Computed properties of BaCaLa2O5 (Immm)

BaCaLa2O5 was derived from BaMgLa2O5 (Immm; itself a constructed crystal) by replacing Mg by Ca.

How was it computed?
Our DFT code relaxed the cell in r2SCAN, with our DFT code's soft PAW datasets, plane waves to 500 eV, Gaussian smearing of 0.02 eV. That geometry also served for the hybrid HSE06 (our DFT code). A copy was also relaxed with PBEsol (our DFT code) and the machine-learned potential MACE-MPA-0.

Computing times, on virtual CPUs of a shared AMD EPYC server
Method | k-points | One run
r2SCAN (our DFT code) | 6×6×6 | 51 s on 1 CPU
PBEsol (our DFT code) | 6×6×6 | 32 s on 1 CPU
OFR2 (VASP) | 6×6×6 | not given
r2SCAN+D3(BJ)-ATM (our DFT code) | 6×6×6 | 44 s on 1 CPU
HSE06 (our DFT code) | 4×4×4 | 92 s on 1 CPU
MACE-MPA-0 | n/a | under 1 s on 1 CPU
One run is the wall time to compute the 9-atom cell from scratch, at fixed geometry with those k-points, plus any analysis of its bands, orbitals and charges, which differs between methods.

A machine-learned potential finds that this structure, once disturbed, distorts and gains at least 62 meV per atom.

What does the calculation predict?
Property | r2SCAN | HSE06 | PBEsol | MACE-MPA-0
Band gap (eV) | 2.73 | 3.83 | 2.27 | n/a
Formation energy (eV/atom) | −3.271 | n/a | −3.067 | −3.173
Volume per atom (Å³) | 17.28 | n/a | 16.86 | 17.47
Harmonic-mean electron mass (m_e) | 0.800 | n/a | 0.768 | n/a
Mean electronic permittivity | 4.18 | n/a | 4.60 | n/a
Highest TO phonon at Γ (cm⁻¹) | 685 | n/a | 688 | 656

In r2SCAN the gap is indirect; the valence edge is mainly O p; the conduction edge is mainly Ba d and La d.

What is known of its stability?
At 0 K, r2SCAN finds it unstable, with imaginary vibration at the zone centre (down to 146i cm⁻¹).

Where are the atoms?
The crystal is orthorhombic, Immm (No. 71), with a = 4.198 Å, b = 6.099 Å, c = 12.145 Å. Its sites are O 2d (0, 1/2, 0), 8l (0, 0.246, 0.3494); Ca 2c (0, 0, 1/2); Ba 2a (0, 0, 0); La 4j (0, 1/2, 0.2072). Ca has 6 O at 2.10 to 2.36 Å; La has 7 O at 2.32 to 2.67 Å.